Relaxed structures: Fm-3m ThN(100) on I4/mmm Ca4Bi2O(001)

8 cells of ThN(100) on 5 of Ca4Bi2O(001), with [010] along [2-10]; the film is strained by +2.3% and +2.3% in the plane and −1.3% along its normal. The learned potential PET-MAD placed the film on the substrate, for up to three pairs of terminations. DFT then relaxed up to 6 Å on each side of the interface, with the rest of the substrate held and the rest of the film rigid, and the same atoms of each slab alone.

The strained slab of Fm-3m ThN(100) alone (40 N and 40 Th atoms), relaxed in r2SCAN+rVV10:
80
Lattice="4.7218 9.4436 0 -9.4436 4.7218 0 0 0 23.04" pbc="T T F"
Th -2.945 2.946 6.537
Th 0.547 4.153 6.536
Th -7.649 5.311 6.54
Th -4.182 6.535 6.544
Th -0.588 7.667 6.539
Th 2.901 8.868 6.539
Th -5.285 10.038 6.546
Th -1.821 11.248 6.543
N -0.668 1.962 6.576
N -5.499 4.109 6.568
N -1.612 5.377 6.574
N 1.69 6.675 6.571
N -6.446 7.524 6.566
N -3.124 8.831 6.559
N 0.746 10.097 6.571
N -4.076 12.252 6.563
N -2.961 2.944 8.86
N 0.552 4.138 8.859
N -7.669 5.336 8.866
N -4.154 6.529 8.869
N -0.601 7.666 8.864
N 2.912 8.861 8.863
N -5.309 10.059 8.872
N -1.792 11.252 8.87
Th -0.593 1.767 9.053
Th -5.307 4.145 9.054
Th -1.81 5.33 9.053
Th 1.769 6.491 9.053
Th -6.521 7.705 9.054
Th -2.947 8.868 9.055
Th 0.551 10.049 9.053
Th -4.163 12.426 9.054
N -0.607 1.786 11.523
Th -2.968 2.967 11.523
N -5.329 4.147 11.523
Th 0.573 4.147 11.523
Th -7.69 5.328 11.523
N -1.788 5.328 11.523
Th -4.148 6.508 11.523
N 1.754 6.508 11.523
N -6.509 7.688 11.523
Th -0.607 7.689 11.523
N -2.968 8.869 11.523
Th 2.934 8.869 11.523
Th -5.329 10.049 11.523
N 0.573 10.049 11.523
Th -1.788 11.23 11.523
N -4.148 12.41 11.523
Th -0.602 1.781 13.991
Th -5.324 4.142 13.991
Th -1.783 5.323 13.991
Th 1.759 6.503 13.991
Th -6.505 7.684 13.991
Th -2.963 8.864 13.991
Th 0.578 10.045 13.991
Th -4.144 12.405 13.991
N -2.964 2.967 14.132
N 0.577 4.147 14.132
N -7.686 5.328 14.132
N -4.145 6.508 14.132
N -0.603 7.689 14.132
N 2.938 8.869 14.132
N -5.325 10.049 14.132
N -1.784 11.23 14.132
N -0.598 1.789 16.405
N -5.32 4.15 16.405
N -1.779 5.33 16.405
N 1.763 6.511 16.405
N -6.5 7.691 16.405
N -2.959 8.871 16.405
N 0.582 10.052 16.405
N -4.139 12.413 16.405
Th -2.962 2.958 16.466
Th 0.579 4.138 16.466
Th -7.684 5.319 16.466
Th -4.143 6.499 16.466
Th -0.601 7.68 16.466
Th 2.94 8.86 16.466
Th -5.323 10.041 16.466
Th -1.782 11.221 16.466
